Relaxed structures: Pm-3m TiRu(110) on Aea2 Si2CN4(100)

8 cells of TiRu(110) on 3 of Si2CN4(100), with [1-12] along [011]; the film is strained by −1.5% and −3.4% in the plane and +1.8% along its normal. The learned potential PET-MAD placed the film on the substrate, for up to three pairs of terminations. DFT then relaxed up to 6 Å on each side of the interface, with the rest of the substrate held and the rest of the film rigid, and the same atoms of each slab alone.

The interface (21 C, 84 N, 48 Ru, 42 Si and 48 Ti atoms), relaxed in r2SCAN+rVV10:
243
Lattice="-2.4176 6.9684 0 -12.0878 -6.9684 0 0 0 44.8" pbc="T T F"
N -12.821 -4.288 7.185
N -7.986 -4.288 7.185
N -5.568 2.68 7.185
C -12.375 -0.365 7.641
C -7.54 -0.365 7.641
C -2.705 -0.365 7.641
N -12.619 0.836 7.611
N -7.784 0.836 7.611
N -2.949 0.836 7.611
Si -9.476 -4.636 7.679
N -12.24 -1.544 7.672
N -7.405 -1.544 7.672
Si -7.058 2.332 7.679
Si -2.223 2.332 7.679
N -4.987 5.425 7.672
Si -12.109 -3.179 8.201
Si -7.274 -3.179 8.201
Si -4.857 3.79 8.201
N -10.425 -3.472 8.478
N -8.007 3.497 8.478
N -3.172 3.497 8.478
N -12.825 -3.228 9.817
N -7.99 -3.228 9.817
N -5.573 3.741 9.817
Si -9.669 -2.867 9.936
Si -7.252 4.102 9.936
Si -2.417 4.102 9.936
N -9.941 -1.205 10.119
N -5.106 -1.205 10.119
N -2.688 5.763 10.119
C -9.887 -0.038 10.418
C -5.052 -0.038 10.418
C -0.217 -0.038 10.418
N -12.316 -5.837 10.705
N -9.898 1.131 10.705
N -5.063 1.131 10.705
Si -12.084 -4.181 11.044
Si -9.666 2.788 11.044
Si -4.831 2.788 11.044
N -10.416 -3.779 11.204
N -7.999 3.19 11.204
N -3.163 3.19 11.204
N -12.825 -3.801 12.555
N -7.989 -3.801 12.555
N -5.572 3.167 12.555
Si -9.665 -4.153 12.709
Si -7.247 2.816 12.709
Si -2.412 2.816 12.709
N -12.362 1.196 13.094
N -7.527 1.196 13.094
N -2.692 1.196 13.094
C -12.33 0 13.235
C -7.495 0 13.235
C -2.66 0 13.235
N -12.362 -1.196 13.376
N -7.527 -1.196 13.376
N -2.692 -1.196 13.376
Si -12.082 -2.816 13.761
Si -7.247 -2.816 13.761
Si -4.83 4.153 13.761
N -10.407 -3.167 13.915
N -5.572 -3.167 13.915
N -3.154 3.801 13.915
N -12.825 -3.167 15.278
N -7.989 -3.167 15.278
N -5.572 3.801 15.278
Si -9.665 -2.816 15.433
Si -7.247 4.153 15.433
Si -2.412 4.153 15.433
N -9.944 -1.196 15.817
N -5.109 -1.196 15.817
N -2.692 5.772 15.817
C -9.913 0 15.958
C -5.077 0 15.958
C -0.242 0 15.958
N -12.362 -5.772 16.1
N -9.944 1.196 16.1
N -5.109 1.196 16.1
Si -12.082 -4.153 16.484
Si -7.247 -4.153 16.484
Si -4.83 2.816 16.484
N -10.407 -3.801 16.639
N -7.989 3.167 16.639
N -3.154 3.167 16.639
N -12.825 -3.801 18.002
N -7.989 -3.801 18.002
N -5.572 3.167 18.002
Si -9.665 -4.153 18.156
Si -7.247 2.816 18.156
Si -2.412 2.816 18.156
N -12.362 1.196 18.541
N -7.527 1.196 18.541
N -2.692 1.196 18.541
C -12.33 0 18.682
C -7.495 0 18.682
C -2.66 0 18.682
N -12.362 -1.196 18.823
N -7.527 -1.196 18.823
N -2.692 -1.196 18.823
Si -12.082 -2.816 19.207
Si -7.247 -2.816 19.207
Si -4.83 4.153 19.207
N -10.407 -3.167 19.362
N -5.572 -3.167 19.362
N -3.154 3.801 19.362
N -7.986 -3.227 20.723
N -12.847 -3.122 20.721
N -5.562 3.802 20.735
Si -9.664 -2.894 20.877
Si -7.238 4.179 20.887
Si -2.419 4.251 20.871
N -9.583 1.125 20.968
C -9.707 -0.072 21.092
N -2.65 5.91 21.122
N -9.877 -1.253 21.189
N -5.095 -1.152 21.264
C -4.95 0.036 21.429
C -0.363 0.094 21.433
N -4.831 1.225 21.602
N -0.563 1.246 21.748
Si -9.584 2.629 21.744
Si -12.195 -4.096 21.969
N -10.471 -3.929 21.998
Si -4.77 2.884 21.971
N -7.979 3.159 22.079
N -3.134 3.361 22.187
N -8.011 -4.434 23.238
N -12.372 0.561 23.196
Si -9.711 -4.718 23.316
C -11.725 -0.441 23.425
N -7.163 0.816 23.397
N -12.834 -3.549 23.5
Si -7.19 2.554 23.478
N -5.605 3.247 23.465
N -11.08 -1.443 23.638
N -2.458 -0.87 23.607
Si -2.429 3.138 23.771
C -2.531 0.297 23.869
C -7.084 -0.035 24.269
N -2.691 1.453 24.367
Si -11.596 -2.823 24.568
Si -5.04 4.505 24.595
N -10.353 -4.054 24.755
Si -9.841 2.58 24.844
N -8.082 2.868 24.936
N -3.252 4.176 24.934
N -7.115 -1.065 24.977
Ti -6.176 -2.532 26.245
Ti -8.771 -1.067 26.387
Ti -3.933 0.769 26.415
Ti -11.23 -4.63 26.529
Ru -8.84 -3.611 26.515
Ti -6.396 2.53 26.489
Ti -1.564 4.21 26.499
Ti -3.775 5.938 26.497
Ru -3.789 -1.884 26.628
Ti -11.183 0.644 26.571
Ru -6.268 0.025 26.687
Ru -8.802 1.56 26.665
Ru -1.541 1.619 26.663
Ru -3.98 3.237 26.743
Ru -11.219 -1.865 26.772
Ru -13.573 -0.155 26.784
Ru -7.563 -1.895 28.688
Ti -5.14 -0.997 28.736
Ti -7.555 0.72 28.744
Ti -9.955 2.505 28.702
Ru -7.553 3.362 28.735
Ru -9.96 -5.354 28.786
Ru -12.407 -3.662 28.804
Ti -9.977 -2.76 28.78
Ti -12.402 -1.03 28.805
Ru -2.719 -0.153 28.775
Ru -9.971 -0.14 28.768
Ti -0.311 0.698 28.779
Ru -5.139 1.599 28.806
Ti -2.716 2.432 28.771
Ti -5.131 4.209 28.773
Ru -2.728 5.045 28.794
Ti -6.347 -2.76 30.946
Ti -11.18 -4.507 30.968
Ru -8.757 -3.625 30.972
Ru -11.179 -1.893 30.983
Ru -3.937 -1.89 30.979
Ti -8.759 -1.015 30.957
Ru -13.599 -0.155 30.99
Ru -6.356 -0.157 30.965
Ti -11.168 0.734 30.956
Ti -3.935 0.719 30.962
Ru -8.763 1.601 30.965
Ru -1.513 1.583 30.998
Ti -6.351 2.466 30.955
Ru -3.932 3.335 30.998
Ti -1.518 4.193 30.983
Ti -3.939 5.944 30.977
Ru -9.973 -5.377 33.157
Ru -12.39 -3.635 33.157
Ti -9.975 -2.763 33.182
Ru -7.555 -1.893 33.157
Ti -12.392 -1.02 33.182
Ti -5.139 -1.02 33.182
Ru -9.973 -0.151 33.157
Ru -2.72 -0.151 33.157
Ti -7.557 0.722 33.182
Ti -0.304 0.722 33.182
Ru -5.137 1.591 33.157
Ti -9.975 2.464 33.182
Ti -2.722 2.464 33.182
Ru -7.555 3.333 33.157
Ti -5.139 4.206 33.182
Ru -2.72 5.075 33.157
Ti -11.179 -4.505 35.421
Ru -8.763 -3.634 35.356
Ti -6.344 -2.763 35.421
Ru -11.181 -1.892 35.356
Ru -3.928 -1.892 35.356
Ti -8.762 -1.021 35.421
Ru -13.598 -0.15 35.356
Ru -6.345 -0.15 35.356
Ti -11.179 0.721 35.421
Ti -3.927 0.721 35.421
Ru -8.763 1.592 35.356
Ru -1.51 1.592 35.356
Ti -6.344 2.463 35.421
Ru -3.928 3.334 35.356
Ti -1.509 4.205 35.421
Ti -3.927 5.947 35.421
Ru -9.969 -5.379 37.428
Ru -12.387 -3.637 37.428
Ru -7.552 -1.895 37.428
Ru -9.969 -0.153 37.428
Ru -2.716 -0.153 37.428
Ru -5.134 1.589 37.428
Ru -7.552 3.331 37.428
Ru -2.717 5.074 37.428
Ti -9.967 -2.76 37.609
Ti -12.384 -1.018 37.609
Ti -5.131 -1.018 37.609
Ti -7.549 0.724 37.609
Ti -0.296 0.724 37.609
Ti -9.966 2.466 37.609
Ti -2.714 2.466 37.609
Ti -5.131 4.209 37.609

The strained slab of Pm-3m TiRu(110) alone (48 Ru and 48 Ti atoms), relaxed in r2SCAN+rVV10:
96
Lattice="-2.4176 6.9684 0 -12.0878 -6.9684 0 0 0 25.6" pbc="T T F"
Ti -11.257 -4.03 7.242
Ti -13.674 -2.288 7.242
Ti -6.422 -2.288 7.242
Ti -8.839 -0.546 7.242
Ti -1.586 -0.545 7.242
Ti -11.257 1.196 7.242
Ti -4.004 1.196 7.242
Ti -6.421 2.938 7.242
Ru -8.836 -3.157 7.43
Ru -11.257 -1.418 7.43
Ru -4.003 -1.417 7.43
Ru -13.671 0.328 7.43
Ru -6.42 0.327 7.43
Ru -8.838 2.067 7.43
Ru -1.585 2.067 7.43
Ru -4.003 3.811 7.43
Ti -12.465 -5.772 9.465
Ru -10.047 -4.902 9.518
Ti -7.63 -4.031 9.465
Ru -12.465 -3.16 9.518
Ti -10.048 -2.289 9.465
Ru -7.629 -1.417 9.518
Ti -12.465 -0.546 9.465
Ti -5.212 -0.546 9.465
Ru -10.047 0.324 9.518
Ru -2.795 0.324 9.518
Ti -7.63 1.196 9.465
Ru -5.212 2.067 9.518
Ti -2.795 2.938 9.465
Ru -7.63 3.809 9.518
Ti -5.212 4.68 9.465
Ru -2.794 5.551 9.518
Ti -11.256 -4.031 11.686
Ru -8.839 -3.16 11.704
Ti -13.674 -2.289 11.686
Ti -6.421 -2.289 11.686
Ru -11.257 -1.418 11.704
Ru -4.004 -1.418 11.704
Ti -8.839 -0.547 11.686
Ti -1.586 -0.547 11.686
Ru -13.674 0.324 11.704
Ru -6.421 0.324 11.704
Ti -11.256 1.195 11.686
Ti -4.004 1.195 11.686
Ru -8.839 2.066 11.704
Ru -1.586 2.066 11.704
Ti -6.421 2.937 11.686
Ru -4.004 3.808 11.704
Ti -12.467 -5.772 13.902
Ru -10.048 -4.903 13.877
Ti -7.632 -4.03 13.902
Ru -12.465 -3.161 13.877
Ti -10.05 -2.288 13.902
Ru -7.63 -1.419 13.877
Ti -12.467 -0.546 13.902
Ti -5.215 -0.546 13.902
Ru -10.048 0.323 13.877
Ru -2.795 0.323 13.877
Ti -7.632 1.196 13.902
Ru -5.212 2.066 13.877
Ti -2.797 2.938 13.902
Ru -7.63 3.808 13.877
Ti -5.215 4.68 13.902
Ru -2.795 5.55 13.877
Ti -11.255 -4.031 16.14
Ru -8.838 -3.16 16.075
Ti -13.672 -2.289 16.14
Ti -6.419 -2.289 16.14
Ru -11.256 -1.418 16.075
Ru -4.003 -1.418 16.075
Ti -8.837 -0.547 16.14
Ti -1.584 -0.547 16.14
Ru -13.673 0.324 16.075
Ru -6.42 0.324 16.075
Ti -11.255 1.196 16.14
Ti -4.002 1.196 16.14
Ru -8.838 2.066 16.075
Ru -1.585 2.066 16.075
Ti -6.419 2.938 16.14
Ru -4.003 3.808 16.075
Ru -10.044 -4.905 18.148
Ru -12.462 -3.163 18.148
Ru -7.627 -1.42 18.148
Ru -10.044 0.322 18.148
Ru -2.792 0.322 18.148
Ru -5.209 2.064 18.148
Ru -7.627 3.806 18.148
Ru -2.792 5.548 18.148
Ti -12.459 -5.769 18.329
Ti -7.624 -4.027 18.329
Ti -10.042 -2.285 18.329
Ti -12.459 -0.543 18.329
Ti -5.207 -0.543 18.329
Ti -7.624 1.199 18.329
Ti -2.789 2.941 18.329
Ti -5.207 4.683 18.329
